Relaxed surfaces of Co2AlMn5 (Pmn21)

Miller indices refer to the conventional cell with roughly a = 3.0 Å, b = 8.2 Å, c = 8.2 Å. A slab's termination, or an adsorbate's site, needn't be the most stable one. Unless it was free, the lattice is the bulk crystal's, which may come from another functional.

A (122) slab (10 Al, 20 Co and 50 Mn atoms, net moment 3.9 μB), relaxed in r2SCAN with the first 16 atoms held:
80
Lattice="10.2745 0 0 3.5601 9.6333 0 0 0 22.9023" pbc="T T F"
Mn 5.74 2.189 11.353
Mn 8.357 2.193 11.395
Co 10.871 2.224 11.368
Al 3.069 2.38 11.379
Mn 11.816 4.583 11.386
Co 4.1 4.652 11.418
Mn 6.61 4.654 11.369
Mn 9.229 4.664 11.417
Mn 5.019 6.981 11.395
Co 10.163 7.011 11.418
Mn 12.677 7.02 11.377
Mn 5.929 9.431 11.436
Mn 10.997 9.411 11.366
Co 8.439 9.472 11.411
Mn 13.584 9.478 11.422
Al 7.69 7.097 11.55
Mn 10.913 2.214 7.019
Mn 9.282 4.618 7.093
Mn 10.154 7.121 7.132
Mn 5.886 9.499 7.108
Mn 5.947 2.244 7.238
Mn 3.311 2.347 7.249
Co 4.207 4.69 7.216
Mn 11.944 4.684 7.199
Al 6.648 4.795 7.183
Mn 5.082 7.045 7.226
Co 7.627 7.061 7.232
Mn 12.771 7.19 7.224
Mn 8.522 9.447 7.167
Co 8.453 2.314 7.347
Co 13.699 9.54 7.347
Al 11.228 9.593 7.316
Mn 8.396 5.897 9.237
Mn 4.17 1.034 9.318
Mn 9.211 1.025 9.293
Mn 1.541 1.111 9.284
Co 6.661 1.082 9.334
Mn 7.548 3.425 9.289
Mn 10.164 3.436 9.267
Co 2.398 3.482 9.271
Al 4.88 3.621 9.304
Mn 3.338 5.836 9.279
Co 5.893 5.889 9.34
Mn 11.014 5.92 9.298
Mn 6.803 8.231 9.261
Mn 4.184 8.279 9.287
Co 11.941 8.263 9.336
Al 9.475 8.348 9.447
Co 9.088 0.964 13.448
Mn 3.957 0.926 13.469
Mn 6.563 0.945 13.53
Al 1.282 1.115 13.462
Mn 10.021 3.331 13.499
Co 2.301 3.394 13.519
Mn 4.805 3.388 13.502
Mn 7.425 3.406 13.489
Mn 3.204 5.725 13.518
Co 8.366 5.756 13.503
Mn 10.876 5.775 13.5
Mn 4.13 8.166 13.492
Co 6.64 8.235 13.496
Mn 9.191 8.156 13.492
Al 5.882 5.852 13.567
Mn 11.797 8.227 13.556
Co 6.563 4.548 15.433
Co 4.863 6.98 15.426
Mn 8.281 2.106 15.546
Co 10.804 2.107 15.555
Mn 3.036 2.168 15.584
Mn 11.698 4.475 15.624
Mn 9.045 4.556 15.585
Mn 7.361 6.898 15.57
Mn 5.747 9.294 15.573
Mn 8.363 9.385 15.625
Co 10.93 9.364 15.577
Al 13.388 9.48 15.574
Mn 5.696 2.244 15.705
Mn 12.686 6.931 15.725
Mn 10.024 6.987 15.652
Al 4.155 4.666 15.859

A (011) slab (4 Al, 8 Co and 20 Mn atoms, net moment 1.9 μB), relaxed in r2SCAN with the first 16 atoms held:
32
Lattice="3.024 0 0 0 11.7423 0 0 0 24.63" pbc="T T F"
Mn 0 1.486 10.055
Mn 0 4.435 10.074
Mn 0 7.357 10.089
Co 0 10.27 10.145
Mn 1.512 11.704 11.545
Mn 1.512 2.98 11.582
Mn 1.512 5.859 11.619
Mn 1.512 8.885 11.581
Co 0 4.391 13.011
Mn 0 1.451 13.08
Mn 0 7.396 13.107
Al 0 10.317 13.265
Co 1.512 0.059 14.549
Mn 1.512 2.997 14.504
Al 1.512 5.677 14.495
Co 1.512 8.797 14.54
Mn 0 1.587 7.207
Mn 0 7.309 7.196
Co 0 10.175 7.244
Al 0 4.449 7.422
Mn 1.512 8.877 8.615
Al 1.512 11.538 8.614
Co 1.512 2.93 8.657
Co 1.512 5.916 8.674
Mn 0 7.381 15.938
Mn 0 1.483 15.976
Co 0 4.414 16.02
Mn 0 10.307 15.957
Mn 1.512 5.836 17.414
Mn 1.512 0.01 17.501
Mn 1.512 3.024 17.455
Mn 1.512 8.813 17.462
